Relaxed surfaces of Li6Co5P8O28 (P-1)

Miller indices refer to the conventional cell with roughly a = 6.4 Å, b = 8.5 Å, c = 10.1 Å, alpha = 107.8°, beta = 90.3°, gamma = 92.8°. A slab's termination, or an adsorbate's site, needn't be the most stable one. Unless it was free, the lattice is the bulk crystal's, which may come from another functional.

A (001) slab (5 Co, 6 Li, 28 O and 8 P atoms, net moment 7 μB), relaxed in r2SCAN+U with the first 19 atoms held:
47
Lattice="6.2902 0 0 -0.4025 8.3795 0 0 0 23.5284" pbc="T T F"
O 2.529 1.509 10.151
O 0.328 5.603 10.187
Li 2.174 6.299 10.572
O 4.787 8.319 10.705
O 2.578 4.255 11.038
Co 0.619 3.838 11.207
O 4.933 3.439 11.497
O 1.29 7.882 11.464
P 2.066 0.978 11.58
Co 5.865 6.852 11.764
P 3.777 4.348 11.948
O 0.91 1.886 12.032
O 4.15 5.823 12.064
Co 5.224 1.487 12.321
O 3.265 1.071 12.49
O 0.654 5.386 12.823
Li 3.267 7.406 12.956
O 5.112 8.102 13.341
O 3.314 3.816 13.378
Li 0.151 0.248 7.35
O 1.602 1.137 7.781
O 1.061 5.537 7.77
Li 2.935 5.175 8.204
O 4.827 0.878 8.397
O 2.971 3.158 8.41
O 4.986 4.768 8.44
O 5.628 7.186 8.536
Co 4.898 2.836 8.745
P -0.089 5.666 8.694
P 1.874 2.17 8.808
O 3.21 7.064 9.162
O 0.571 2.847 9.322
P 4.38 7.993 9.267
O 5.246 2.472 14.257
P 1.024 5.643 14.288
O 2.233 6.567 14.441
P 3.953 3.188 14.743
P 5.526 7.968 14.83
Co 0.9 2.486 14.865
O -0.205 6.47 14.957
O 1.1 4.375 15.095
O 0.786 0.535 15.17
O 2.868 2.184 15.154
Li 2.839 0.26 15.306
O 4.205 4.288 15.701
Li 3.709 6.043 15.674
O 4.306 7.968 15.707

A (001) slab (5 Co, 6 Li, 28 O and 8 P atoms, net moment 3 μB), relaxed in r2SCAN+U with the first 19 atoms held:
47
Lattice="6.2902 0 0 -0.4025 8.3795 0 0 0 23.5284" pbc="T T F"
O 2.529 1.509 9.146
O 0.328 5.603 9.182
Li 2.174 6.299 9.568
O 4.787 8.319 9.7
O 2.578 4.255 10.033
Co 0.619 3.838 10.202
O 4.933 3.439 10.492
O 1.29 7.882 10.459
P 2.066 0.978 10.575
Co 5.865 6.852 10.759
P 3.777 4.348 10.944
O 0.91 1.886 11.027
O 4.15 5.823 11.059
Co 5.224 1.487 11.317
O 3.265 1.071 11.485
O 0.654 5.386 11.818
Li 3.267 7.406 11.951
O 5.112 8.102 12.336
O 3.314 3.816 12.373
Li 0.121 0.263 6.337
O 1.566 1.155 6.786
O 1.076 5.552 6.765
Li 2.941 5.206 7.183
O 4.803 0.856 7.38
O 2.899 3.194 7.423
O 5.001 4.781 7.402
O 5.645 7.198 7.539
P -0.08 5.673 7.682
P 1.831 2.182 7.82
Co 4.814 2.835 7.842
O 3.225 7.038 8.167
P 4.384 7.981 8.26
O 0.538 2.829 8.371
O 5.253 2.472 13.213
P 1.023 5.658 13.284
O 2.221 6.598 13.424
P 3.965 3.171 13.724
P 5.51 7.957 13.831
Co 0.907 2.493 13.888
O -0.225 6.457 13.946
O 2.9 2.152 14.135
O 1.125 4.41 14.117
O 0.766 0.511 14.209
Li 2.831 0.222 14.307
O 4.218 4.262 14.694
Li 3.709 6.019 14.652
O 4.284 7.949 14.697

A (001) slab with OH added as an adsorbate (5 Co, 1 H, 6 Li, 29 O and 8 P atoms, net moment 4 μB), relaxed in r2SCAN+U with the first 14 atoms held:
49
Lattice="6.2902 0 0 -0.4025 8.3795 0 0 0 23.5284" pbc="T T F"
Li 0.121 0.263 6.334
O 1.566 1.155 6.783
O 1.076 5.552 6.762
Li 2.941 5.206 7.18
O 4.803 0.856 7.378
O 2.899 3.194 7.42
O 5.001 4.781 7.399
O 5.645 7.198 7.537
P -0.08 5.673 7.68
P 1.831 2.182 7.817
Co 4.814 2.835 7.84
O 3.225 7.038 8.164
P 4.384 7.981 8.258
O 0.538 2.829 8.368
O 2.522 1.449 9.124
O 0.291 5.623 9.187
Li 2.113 6.34 9.492
O 4.831 8.307 9.687
O 2.541 4.349 9.963
Co 0.61 3.858 10.236
O 4.871 3.428 10.331
O 1.312 7.844 10.481
P 2.08 0.945 10.563
Co 5.886 6.832 10.761
P 3.756 4.37 10.852
O 0.938 1.865 11.024
O 4.171 5.822 11.036
Co 5.25 1.438 11.287
O 3.296 1.01 11.461
O 0.568 5.335 11.892
Li 3.244 7.35 11.88
O 3.282 3.826 12.259
O 5.229 8.058 12.343
O 5.214 2.469 13.115
P 1.016 5.62 13.326
O 2.231 6.545 13.403
P 3.932 3.172 13.593
P 5.551 7.96 13.85
O 2.83 2.18 14.021
O -0.174 6.466 14.044
Li 2.86 0.238 14.224
O 0.806 0.525 14.248
O 1.161 4.385 14.179
Co 0.888 2.485 14.314
O 4.196 4.257 14.582
Li 3.709 6.033 14.611
O 4.29 7.971 14.663
H 5.609 3.415 15.658
O -0.083 2.648 15.765

A (001) slab with OH added as an adsorbate (5 Co, 1 H, 6 Li, 29 O and 8 P atoms, net moment 6 μB), relaxed in r2SCAN+U with the first 14 atoms held:
49
Lattice="6.2902 0 0 -0.4025 8.3795 0 0 0 23.5284" pbc="T T F"
Li 0.121 0.263 6.334
O 1.566 1.155 6.783
O 1.076 5.552 6.762
Li 2.941 5.206 7.18
O 4.803 0.856 7.378
O 2.899 3.194 7.42
O 5.001 4.781 7.399
O 5.645 7.198 7.537
P -0.08 5.673 7.68
P 1.831 2.182 7.817
Co 4.814 2.835 7.84
O 3.225 7.038 8.164
P 4.384 7.981 8.258
O 0.538 2.829 8.368
O 2.511 1.45 9.13
O 0.3 5.624 9.184
Li 2.129 6.336 9.514
O 4.833 8.312 9.684
O 2.552 4.312 9.987
Co 0.616 3.861 10.233
O 4.89 3.418 10.347
O 1.316 7.851 10.5
P 2.083 0.951 10.576
Co 5.881 6.834 10.748
P 3.77 4.356 10.872
O 4.169 5.816 11.024
O 0.942 1.87 11.056
Co 5.25 1.439 11.291
O 3.302 1.03 11.466
O 0.581 5.347 11.86
Li 3.237 7.344 11.908
O 3.331 3.815 12.286
O 5.185 8.044 12.317
O 5.253 2.47 13.183
P 1.018 5.607 13.303
O 2.246 6.506 13.412
P 3.955 3.192 13.658
P 5.554 7.955 13.816
O -0.167 6.468 14.014
O 0.822 0.528 14.144
O 2.848 2.197 14.055
Co 0.852 2.459 14.115
O 1.107 4.348 14.129
Li 2.878 0.287 14.311
O 4.206 4.293 14.614
Li 3.719 6.048 14.644
O 4.314 7.979 14.66
O 0.274 2.519 15.784
H 0.085 3.45 15.971

A (001) slab with OH added as an adsorbate (5 Co, 1 H, 6 Li, 29 O and 8 P atoms, net moment 2 μB), relaxed in r2SCAN+U with the first 14 atoms held:
49
Lattice="6.2902 0 0 -0.4025 8.3795 0 0 0 23.5284" pbc="T T F"
Li 0.121 0.263 6.334
O 1.566 1.155 6.783
O 1.076 5.552 6.762
Li 2.941 5.206 7.18
O 4.803 0.856 7.378
O 2.899 3.194 7.42
O 5.001 4.781 7.399
O 5.645 7.198 7.537
P -0.08 5.673 7.68
P 1.831 2.182 7.817
Co 4.814 2.835 7.84
O 3.225 7.038 8.164
P 4.384 7.981 8.258
O 0.538 2.829 8.368
O 2.516 1.453 9.128
O 0.303 5.622 9.183
Li 2.132 6.332 9.521
O 4.826 8.311 9.687
O 2.562 4.291 10.019
Co 0.619 3.863 10.239
O 4.901 3.416 10.396
O 1.323 7.855 10.497
P 2.079 0.959 10.573
Co 5.88 6.842 10.742
P 3.775 4.351 10.909
O 0.929 1.869 11.038
O 4.17 5.813 11.047
Co 5.249 1.445 11.315
O 3.291 1.05 11.474
O 0.604 5.378 11.831
Li 3.236 7.366 11.875
O 3.338 3.825 12.336
O 5.181 8.051 12.32
O 5.225 2.439 13.244
P 1.026 5.645 13.276
O 2.231 6.577 13.387
P 3.926 3.166 13.701
P 5.538 7.939 13.821
O -0.196 6.44 13.987
O 2.815 2.188 14.115
O 1.167 4.385 14.077
Li 2.842 0.241 14.233
O 0.8 0.493 14.186
Co 0.778 2.497 14.338
Li 3.701 6.029 14.616
O 4.202 4.251 14.683
O 4.294 7.951 14.66
O 0.096 2.612 15.967
H 5.776 3.368 16.01

A (001) slab with O added as an adsorbate (5 Co, 6 Li, 29 O and 8 P atoms, net moment 5 μB), relaxed in r2SCAN+U with the first 14 atoms held:
48
Lattice="6.2902 0 0 -0.4025 8.3795 0 0 0 23.5284" pbc="T T F"
Li 0.121 0.263 6.334
O 1.566 1.155 6.783
O 1.076 5.552 6.762
Li 2.941 5.206 7.18
O 4.803 0.856 7.378
O 2.899 3.194 7.42
O 5.001 4.781 7.399
O 5.645 7.198 7.537
P -0.08 5.673 7.68
P 1.831 2.182 7.817
Co 4.814 2.835 7.84
O 3.225 7.038 8.164
P 4.384 7.981 8.258
O 0.538 2.829 8.368
O 2.511 1.451 9.131
O 0.299 5.624 9.185
Li 2.128 6.337 9.513
O 4.833 8.312 9.684
O 2.552 4.319 9.976
Co 0.618 3.862 10.231
O 4.891 3.416 10.336
O 1.31 7.852 10.498
P 2.083 0.95 10.576
Co 5.878 6.832 10.75
P 3.768 4.351 10.865
O 4.17 5.809 11.031
O 0.945 1.872 11.059
Co 5.251 1.438 11.285
O 3.304 1.022 11.464
O 0.58 5.351 11.864
Li 3.235 7.335 11.911
O 3.324 3.79 12.266
O 5.18 8.046 12.318
O 5.255 2.467 13.189
P 1.015 5.614 13.307
O 2.241 6.517 13.416
P 3.947 3.191 13.651
P 5.543 7.959 13.816
O -0.166 6.48 14.018
O 0.806 0.546 14.148
O 2.85 2.19 14.052
Co 0.834 2.481 14.11
O 1.121 4.354 14.127
Li 2.872 0.287 14.294
O 4.194 4.305 14.586
Li 3.702 6.049 14.681
O 4.307 7.987 14.665
O 0.357 2.501 15.748

A (001) slab with O added as an adsorbate (5 Co, 6 Li, 29 O and 8 P atoms, net moment 7 μB), relaxed in r2SCAN+U with the first 14 atoms held:
48
Lattice="6.2902 0 0 -0.4025 8.3795 0 0 0 23.5284" pbc="T T F"
Li 0.121 0.263 6.334
O 1.566 1.155 6.783
O 1.076 5.552 6.762
Li 2.941 5.206 7.18
O 4.803 0.856 7.378
O 2.899 3.194 7.42
O 5.001 4.781 7.399
O 5.645 7.198 7.537
P -0.08 5.673 7.68
P 1.831 2.182 7.817
Co 4.814 2.835 7.84
O 3.225 7.038 8.164
P 4.384 7.981 8.258
O 0.538 2.829 8.368
O 2.517 1.453 9.13
O 0.295 5.624 9.186
Li 2.119 6.342 9.498
O 4.831 8.31 9.686
O 2.549 4.343 9.959
Co 0.618 3.863 10.231
O 4.883 3.422 10.327
O 1.309 7.851 10.486
P 2.082 0.949 10.571
P 3.764 4.362 10.849
Co 5.885 6.833 10.756
O 0.944 1.873 11.047
O 4.177 5.815 11.03
Co 5.248 1.443 11.284
O 3.299 1.011 11.467
O 0.58 5.352 11.885
Li 3.25 7.342 11.891
O 3.298 3.804 12.248
O 5.212 8.055 12.329
O 5.225 2.46 13.151
P 1.029 5.627 13.321
O 2.251 6.54 13.411
P 3.944 3.197 13.614
P 5.56 7.972 13.829
O 2.834 2.198 14.031
O -0.151 6.491 14.04
Li 2.875 0.263 14.239
O 0.819 0.554 14.187
Co 0.888 2.49 14.18
O 1.156 4.376 14.155
O 4.195 4.3 14.563
Li 3.721 6.05 14.659
O 4.315 8 14.667
O 0.259 2.555 15.735

A (001) slab with O added as an adsorbate (5 Co, 6 Li, 29 O and 8 P atoms, net moment 5 μB), relaxed in r2SCAN+U with the first 14 atoms held:
48
Lattice="6.2902 0 0 -0.4025 8.3795 0 0 0 23.5284" pbc="T T F"
Li 0.121 0.263 6.334
O 1.566 1.155 6.783
O 1.076 5.552 6.762
Li 2.941 5.206 7.18
O 4.803 0.856 7.378
O 2.899 3.194 7.42
O 5.001 4.781 7.399
O 5.645 7.198 7.537
P -0.08 5.673 7.68
P 1.831 2.182 7.817
Co 4.814 2.835 7.84
O 3.225 7.038 8.164
P 4.384 7.981 8.258
O 0.538 2.829 8.368
O 2.517 1.449 9.127
O 0.292 5.624 9.188
Li 2.114 6.343 9.493
O 4.832 8.308 9.686
O 2.541 4.35 9.951
Co 0.612 3.86 10.231
O 4.875 3.422 10.308
O 1.303 7.846 10.483
P 2.08 0.944 10.567
P 3.758 4.361 10.839
Co 5.881 6.828 10.762
O 0.944 1.87 11.041
O 4.172 5.812 11.031
Co 5.249 1.436 11.28
O 3.3 1.001 11.459
O 0.563 5.331 11.9
Li 3.24 7.342 11.884
O 3.292 3.789 12.23
O 5.211 8.054 12.335
O 5.235 2.463 13.132
P 1.006 5.633 13.333
O 2.221 6.556 13.406
P 3.941 3.184 13.598
P 5.534 7.965 13.842
O 2.836 2.188 14.012
O -0.184 6.479 14.044
Li 2.844 0.263 14.235
O 0.788 0.534 14.235
Co 0.863 2.511 14.216
O 1.161 4.404 14.198
O 4.186 4.297 14.539
Li 3.693 6.041 14.651
O 4.279 7.987 14.663
O 0.15 2.55 15.754

A (001) slab with O added as an adsorbate (5 Co, 6 Li, 29 O and 8 P atoms, net moment 3 μB), relaxed in r2SCAN+U with the first 14 atoms held:
48
Lattice="6.2902 0 0 -0.4025 8.3795 0 0 0 23.5284" pbc="T T F"
Li 0.121 0.263 6.334
O 1.566 1.155 6.783
O 1.076 5.552 6.762
Li 2.941 5.206 7.18
O 4.803 0.856 7.378
O 2.899 3.194 7.42
O 5.001 4.781 7.399
O 5.645 7.198 7.537
P -0.08 5.673 7.68
P 1.831 2.182 7.817
Co 4.814 2.835 7.84
O 3.225 7.038 8.164
P 4.384 7.981 8.258
O 0.538 2.829 8.368
O 2.515 1.451 9.128
O 0.3 5.623 9.183
Li 2.125 6.334 9.512
O 4.827 8.311 9.686
O 2.566 4.311 10
Co 0.624 3.865 10.237
O 4.904 3.418 10.387
O 1.318 7.857 10.5
P 2.079 0.96 10.574
Co 5.876 6.843 10.741
P 3.774 4.35 10.901
O 0.931 1.873 11.038
O 4.175 5.807 11.068
Co 5.248 1.453 11.322
O 3.296 1.041 11.469
O 0.607 5.379 11.829
Li 3.225 7.356 11.882
O 3.32 3.789 12.304
O 5.176 8.054 12.317
O 5.23 2.45 13.256
P 1.014 5.638 13.278
O 2.223 6.56 13.409
P 3.919 3.178 13.692
P 5.527 7.937 13.814
O -0.203 6.444 13.984
O 2.815 2.184 14.102
O 1.13 4.363 14.067
Li 2.834 0.246 14.243
O 0.791 0.497 14.178
Co 0.782 2.495 14.345
O 4.164 4.29 14.636
Li 3.689 6.043 14.655
O 4.288 7.962 14.659
O 0.289 2.423 16.016

A (001) slab with O added as an adsorbate (5 Co, 6 Li, 29 O and 8 P atoms, net moment 1 μB), relaxed in r2SCAN+U with the first 14 atoms held:
48
Lattice="6.2902 0 0 -0.4025 8.3795 0 0 0 23.5284" pbc="T T F"
Li 0.121 0.263 6.334
O 1.566 1.155 6.783
O 1.076 5.552 6.762
Li 2.941 5.206 7.18
O 4.803 0.856 7.378
O 2.899 3.194 7.42
O 5.001 4.781 7.399
O 5.645 7.198 7.537
P -0.08 5.673 7.68
P 1.831 2.182 7.817
Co 4.814 2.835 7.84
O 3.225 7.038 8.164
P 4.384 7.981 8.258
O 0.538 2.829 8.368
O 2.515 1.454 9.13
O 0.302 5.624 9.184
Li 2.129 6.335 9.519
O 4.826 8.311 9.686
O 2.568 4.302 10.007
Co 0.625 3.865 10.235
O 4.905 3.415 10.39
O 1.321 7.859 10.501
P 2.08 0.962 10.576
Co 5.879 6.844 10.743
P 3.776 4.349 10.905
O 0.931 1.874 11.04
O 4.177 5.808 11.06
Co 5.249 1.453 11.313
O 3.294 1.052 11.475
O 0.612 5.38 11.836
Li 3.243 7.359 11.884
O 3.331 3.796 12.314
O 5.162 8.059 12.31
O 5.247 2.477 13.275
P 1.022 5.661 13.283
O 2.23 6.585 13.401
P 3.926 3.199 13.71
P 5.533 7.953 13.809
O -0.202 6.459 13.977
O 0.799 0.507 14.149
O 2.834 2.2 14.122
O 1.135 4.408 14.106
Li 2.839 0.259 14.223
Co 0.791 2.531 14.28
O 4.165 4.316 14.647
Li 3.688 6.073 14.678
O 4.296 7.983 14.658
O 0.375 2.497 15.962

A (001) slab with O added as an adsorbate (5 Co, 6 Li, 29 O and 8 P atoms, net moment 3 μB), relaxed in r2SCAN+U with the first 14 atoms held:
48
Lattice="6.2902 0 0 -0.4025 8.3795 0 0 0 23.5284" pbc="T T F"
Li 0.121 0.263 6.334
O 1.566 1.155 6.783
O 1.076 5.552 6.762
Li 2.941 5.206 7.18
O 4.803 0.856 7.378
O 2.899 3.194 7.42
O 5.001 4.781 7.399
O 5.645 7.198 7.537
P -0.08 5.673 7.68
P 1.831 2.182 7.817
Co 4.814 2.835 7.84
O 3.225 7.038 8.164
P 4.384 7.981 8.258
O 0.538 2.829 8.368
O 2.518 1.452 9.129
O 0.295 5.624 9.185
Li 2.118 6.337 9.499
O 4.828 8.31 9.687
O 2.549 4.333 9.967
Co 0.615 3.861 10.233
O 4.884 3.419 10.335
O 1.312 7.85 10.488
P 2.079 0.951 10.571
Co 5.88 6.835 10.749
P 3.763 4.357 10.859
O 0.936 1.869 11.037
O 4.173 5.811 11.035
Co 5.247 1.448 11.299
O 3.294 1.019 11.47
O 0.577 5.359 11.87
Li 3.241 7.343 11.873
O 3.302 3.795 12.257
O 5.197 8.053 12.326
O 5.229 2.472 13.18
P 1.02 5.635 13.307
O 2.236 6.556 13.398
P 3.931 3.198 13.637
P 5.546 7.964 13.826
O -0.168 6.481 14.028
O 2.828 2.206 14.061
O 1.173 4.381 14.128
Li 2.87 0.279 14.206
O 0.81 0.542 14.177
Co 0.817 2.5 14.31
O 4.181 4.313 14.575
Li 3.695 6.06 14.658
O 4.305 7.996 14.667
O 0.16 2.567 15.743

A (001) slab with O2H added as an adsorbate (5 Co, 1 H, 6 Li, 30 O and 8 P atoms, net moment 6 μB), relaxed in r2SCAN+U with the first 14 atoms held:
50
Lattice="6.2902 0 0 -0.4025 8.3795 0 0 0 23.5284" pbc="T T F"
Li 0.121 0.263 6.334
O 1.566 1.155 6.783
O 1.076 5.552 6.762
Li 2.941 5.206 7.18
O 4.803 0.856 7.378
O 2.899 3.194 7.42
O 5.001 4.781 7.399
O 5.645 7.198 7.537
P -0.08 5.673 7.68
P 1.831 2.182 7.817
Co 4.814 2.835 7.84
O 3.225 7.038 8.164
P 4.384 7.981 8.258
O 0.538 2.829 8.368
O 2.504 1.449 9.131
O 0.312 5.624 9.181
Li 2.147 6.332 9.543
O 4.831 8.315 9.683
O 2.568 4.246 10.057
Co 0.621 3.865 10.239
O 4.916 3.411 10.418
O 1.33 7.861 10.52
P 2.085 0.964 10.584
Co 5.877 6.843 10.734
P 3.788 4.343 10.931
O 4.16 5.815 11.029
O 0.936 1.873 11.069
Co 5.253 1.439 11.318
O 3.301 1.073 11.474
O 0.606 5.385 11.805
Li 3.226 7.351 11.919
O 5.152 8.032 12.306
O 3.396 3.845 12.38
O 5.256 2.429 13.287
P 1.028 5.597 13.262
O 2.249 6.501 13.413
P 3.957 3.161 13.744
P 5.553 7.928 13.797
Co 0.855 2.431 14.016
O 1.123 4.309 14.018
O -0.178 6.431 13.972
O 0.832 0.491 14.092
O 2.831 2.186 14.125
Li 2.86 0.262 14.357
Li 3.708 6.023 14.649
O 4.224 4.239 14.738
O 4.325 7.949 14.662
O 0.299 2.353 15.746
H 5.55 3.871 15.995
O 0.116 3.561 16.373

A (001) slab with O2H added as an adsorbate (5 Co, 1 H, 6 Li, 30 O and 8 P atoms, net moment 2 μB), relaxed in r2SCAN+U with the first 14 atoms held:
50
Lattice="6.2902 0 0 -0.4025 8.3795 0 0 0 23.5284" pbc="T T F"
Li 0.121 0.263 6.334
O 1.566 1.155 6.783
O 1.076 5.552 6.762
Li 2.941 5.206 7.18
O 4.803 0.856 7.378
O 2.899 3.194 7.42
O 5.001 4.781 7.399
O 5.645 7.198 7.537
P -0.08 5.673 7.68
P 1.831 2.182 7.817
Co 4.814 2.835 7.84
O 3.225 7.038 8.164
P 4.384 7.981 8.258
O 0.538 2.829 8.368
O 2.517 1.454 9.128
O 0.3 5.623 9.184
Li 2.125 6.331 9.51
O 4.826 8.309 9.687
O 2.56 4.309 10.002
Co 0.62 3.863 10.236
O 4.896 3.414 10.371
O 1.318 7.855 10.489
P 2.082 0.956 10.571
Co 5.883 6.838 10.75
P 3.773 4.35 10.893
O 0.938 1.872 11.043
O 4.177 5.808 11.049
Co 5.252 1.447 11.307
O 3.296 1.036 11.47
O 0.603 5.361 11.846
Li 3.251 7.368 11.853
O 3.33 3.806 12.308
O 5.181 8.058 12.323
O 5.261 2.473 13.208
P 1.03 5.662 13.285
O 2.226 6.61 13.366
P 3.955 3.175 13.679
P 5.54 7.946 13.825
O -0.2 6.446 13.986
O 2.883 2.172 14.108
O 1.188 4.432 14.132
Li 2.834 0.235 14.174
O 0.795 0.492 14.206
Co 0.838 2.535 14.166
O 4.206 4.278 14.64
Li 3.712 6.041 14.561
O 4.293 7.958 14.664
O 0.312 2.355 16.029
O 0.172 3.506 16.731
H 5.838 3.245 17.43

A (001) slab with O2H added as an adsorbate (5 Co, 1 H, 6 Li, 30 O and 8 P atoms, net moment 6 μB), relaxed in r2SCAN+U with the first 14 atoms held:
50
Lattice="6.2902 0 0 -0.4025 8.3795 0 0 0 23.5284" pbc="T T F"
Li 0.121 0.263 6.334
O 1.566 1.155 6.783
O 1.076 5.552 6.762
Li 2.941 5.206 7.18
O 4.803 0.856 7.378
O 2.899 3.194 7.42
O 5.001 4.781 7.399
O 5.645 7.198 7.537
P -0.08 5.673 7.68
P 1.831 2.182 7.817
Co 4.814 2.835 7.84
O 3.225 7.038 8.164
P 4.384 7.981 8.258
O 0.538 2.829 8.368
O 2.516 1.45 9.125
O 0.3 5.623 9.184
Li 2.128 6.334 9.514
O 4.831 8.309 9.686
O 2.553 4.305 10.007
Co 0.613 3.862 10.241
O 4.89 3.421 10.378
O 1.325 7.852 10.496
P 2.083 0.955 10.57
Co 5.886 6.837 10.753
P 3.771 4.362 10.889
O 0.937 1.868 11.038
O 4.167 5.822 11.035
Co 5.255 1.435 11.3
O 3.298 1.045 11.466
O 0.586 5.349 11.853
Li 3.234 7.368 11.885
O 3.331 3.846 12.322
O 5.193 8.049 12.325
O 5.236 2.451 13.186
P 1.015 5.619 13.299
O 2.221 6.558 13.391
P 3.944 3.149 13.647
P 5.543 7.939 13.83
O -0.203 6.435 14.001
O 2.852 2.173 14.08
Co 0.869 2.463 14.13
O 1.151 4.379 14.13
O 0.803 0.484 14.21
Li 2.829 0.231 14.263
O 4.219 4.246 14.643
Li 3.682 6.041 14.581
O 4.287 7.951 14.655
H 5.287 3.965 15.756
O 0.139 2.509 15.935
O 5.961 3.641 16.45

A (001) slab with O2H added as an adsorbate (5 Co, 1 H, 6 Li, 30 O and 8 P atoms, net moment 2 μB), relaxed in r2SCAN+U with the first 14 atoms held:
50
Lattice="6.2902 0 0 -0.4025 8.3795 0 0 0 23.5284" pbc="T T F"
Li 0.121 0.263 6.334
O 1.566 1.155 6.783
O 1.076 5.552 6.762
Li 2.941 5.206 7.18
O 4.803 0.856 7.378
O 2.899 3.194 7.42
O 5.001 4.781 7.399
O 5.645 7.198 7.537
P -0.08 5.673 7.68
P 1.831 2.182 7.817
Co 4.814 2.835 7.84
O 3.225 7.038 8.164
P 4.384 7.981 8.258
O 0.538 2.829 8.368
O 2.513 1.449 9.126
O 0.3 5.625 9.185
Li 2.126 6.336 9.511
O 4.83 8.31 9.687
O 2.561 4.312 9.991
Co 0.621 3.863 10.236
O 4.897 3.42 10.372
O 1.321 7.853 10.503
P 2.082 0.957 10.572
Co 5.881 6.838 10.75
P 3.771 4.356 10.887
O 0.937 1.872 11.043
O 4.17 5.817 11.044
Co 5.253 1.45 11.31
O 3.302 1.041 11.461
O 0.593 5.353 11.855
Li 3.227 7.373 11.868
O 3.322 3.816 12.298
O 5.189 8.058 12.323
O 5.23 2.473 13.238
P 1.015 5.644 13.297
O 2.213 6.588 13.389
P 3.907 3.171 13.677
P 5.53 7.939 13.827
O 2.823 2.158 14.049
O -0.215 6.436 13.996
O 1.163 4.403 14.134
Li 2.823 0.232 14.24
O 0.788 0.482 14.218
Co 0.782 2.49 14.261
Li 3.721 6.044 14.568
O 4.109 4.265 14.657
O 4.278 7.956 14.656
O -0.032 2.616 15.992
O 1.276 2.611 16.485
H 1.53 3.553 16.462

A (001) slab with O2H added as an adsorbate (5 Co, 1 H, 6 Li, 30 O and 8 P atoms, net moment 6 μB), relaxed in r2SCAN+U with the first 14 atoms held:
50
Lattice="6.2902 0 0 -0.4025 8.3795 0 0 0 23.5284" pbc="T T F"
Li 0.121 0.263 6.334
O 1.566 1.155 6.783
O 1.076 5.552 6.762
Li 2.941 5.206 7.18
O 4.803 0.856 7.378
O 2.899 3.194 7.42
O 5.001 4.781 7.399
O 5.645 7.198 7.537
P -0.08 5.673 7.68
P 1.831 2.182 7.817
Co 4.814 2.835 7.84
O 3.225 7.038 8.164
P 4.384 7.981 8.258
O 0.538 2.829 8.368
O 2.505 1.456 9.137
O 0.307 5.624 9.181
Li 2.137 6.332 9.531
O 4.83 8.315 9.683
O 2.568 4.282 10.018
Co 0.625 3.865 10.235
O 4.91 3.405 10.378
O 1.317 7.861 10.508
P 2.084 0.96 10.586
Co 5.877 6.837 10.738
P 3.785 4.339 10.903
O 4.174 5.801 11.045
O 0.943 1.876 11.079
Co 5.251 1.438 11.302
O 3.303 1.048 11.472
O 0.612 5.373 11.815
Li 3.228 7.345 11.922
O 3.37 3.786 12.321
O 5.143 8.033 12.298
O 5.266 2.448 13.293
P 1.03 5.599 13.272
O 2.254 6.5 13.415
P 3.952 3.186 13.72
P 5.556 7.94 13.785
Co 0.862 2.434 13.999
O 1.114 4.317 14.046
O -0.171 6.449 13.972
O 0.837 0.509 14.054
O 2.841 2.19 14.107
Li 2.856 0.277 14.364
Li 3.736 6.055 14.647
O 4.175 4.289 14.676
O 4.337 7.976 14.662
O 0.419 2.492 15.743
O 1.382 1.833 16.501
H 2.015 2.544 16.698

A (001) slab with O2H added as an adsorbate (5 Co, 1 H, 6 Li, 30 O and 8 P atoms, net moment 4 μB), relaxed in r2SCAN+U with the first 14 atoms held:
50
Lattice="6.2902 0 0 -0.4025 8.3795 0 0 0 23.5284" pbc="T T F"
Li 0.121 0.263 6.334
O 1.566 1.155 6.783
O 1.076 5.552 6.762
Li 2.941 5.206 7.18
O 4.803 0.856 7.378
O 2.899 3.194 7.42
O 5.001 4.781 7.399
O 5.645 7.198 7.537
P -0.08 5.673 7.68
P 1.831 2.182 7.817
Co 4.814 2.835 7.84
O 3.225 7.038 8.164
P 4.384 7.981 8.258
O 0.538 2.829 8.368
O 2.516 1.45 9.125
O 0.302 5.623 9.184
Li 2.13 6.335 9.517
O 4.829 8.311 9.686
O 2.555 4.296 10.017
Co 0.614 3.864 10.242
O 4.893 3.42 10.386
O 1.326 7.855 10.498
P 2.082 0.959 10.571
Co 5.884 6.839 10.751
P 3.772 4.359 10.898
O 0.934 1.871 11.035
O 4.168 5.82 11.036
Co 5.252 1.44 11.296
O 3.294 1.053 11.47
O 0.596 5.364 11.849
Li 3.232 7.37 11.88
O 3.338 3.844 12.334
O 5.179 8.052 12.317
O 5.25 2.454 13.192
P 1.022 5.639 13.295
O 2.233 6.568 13.392
P 3.959 3.156 13.663
P 5.543 7.952 13.819
O -0.194 6.455 13.994
O 2.886 2.187 14.125
Co 0.847 2.493 14.087
O 1.141 4.397 14.128
O 0.798 0.508 14.179
Li 2.835 0.258 14.251
O 4.267 4.261 14.641
Li 3.699 6.048 14.591
O 4.295 7.965 14.656
H 5.307 3.819 15.754
O 0.395 2.548 16.055
O 5.817 3.418 16.544

A (001) slab with O2H added as an adsorbate (5 Co, 1 H, 6 Li, 30 O and 8 P atoms, net moment 4 μB), relaxed in r2SCAN+U with the first 14 atoms held:
50
Lattice="6.2902 0 0 -0.4025 8.3795 0 0 0 23.5284" pbc="T T F"
Li 0.121 0.263 6.334
O 1.566 1.155 6.783
O 1.076 5.552 6.762
Li 2.941 5.206 7.18
O 4.803 0.856 7.378
O 2.899 3.194 7.42
O 5.001 4.781 7.399
O 5.645 7.198 7.537
P -0.08 5.673 7.68
P 1.831 2.182 7.817
Co 4.814 2.835 7.84
O 3.225 7.038 8.164
P 4.384 7.981 8.258
O 0.538 2.829 8.368
O 2.518 1.453 9.126
O 0.3 5.622 9.185
Li 2.126 6.33 9.51
O 4.829 8.308 9.687
O 2.557 4.306 10.006
Co 0.617 3.862 10.242
O 4.892 3.42 10.374
O 1.322 7.853 10.487
P 2.083 0.954 10.568
Co 5.889 6.835 10.756
P 3.773 4.36 10.889
O 0.936 1.866 11.039
O 4.172 5.818 11.043
Co 5.253 1.434 11.294
O 3.296 1.043 11.467
O 0.601 5.349 11.852
Li 3.242 7.38 11.878
O 3.334 3.836 12.322
O 5.193 8.052 12.329
O 5.264 2.469 13.169
P 1.03 5.64 13.296
O 2.217 6.605 13.369
P 3.963 3.15 13.645
P 5.542 7.923 13.832
O -0.212 6.421 13.988
O 2.908 2.165 14.108
Co 0.849 2.46 14.142
O 1.204 4.42 14.14
Li 2.849 0.216 14.214
O 0.803 0.457 14.221
O 4.243 4.258 14.631
Li 3.659 6.043 14.57
O 4.287 7.942 14.659
H 5.199 3.952 15.778
O 0.24 2.674 16.118
O 5.791 3.665 16.569
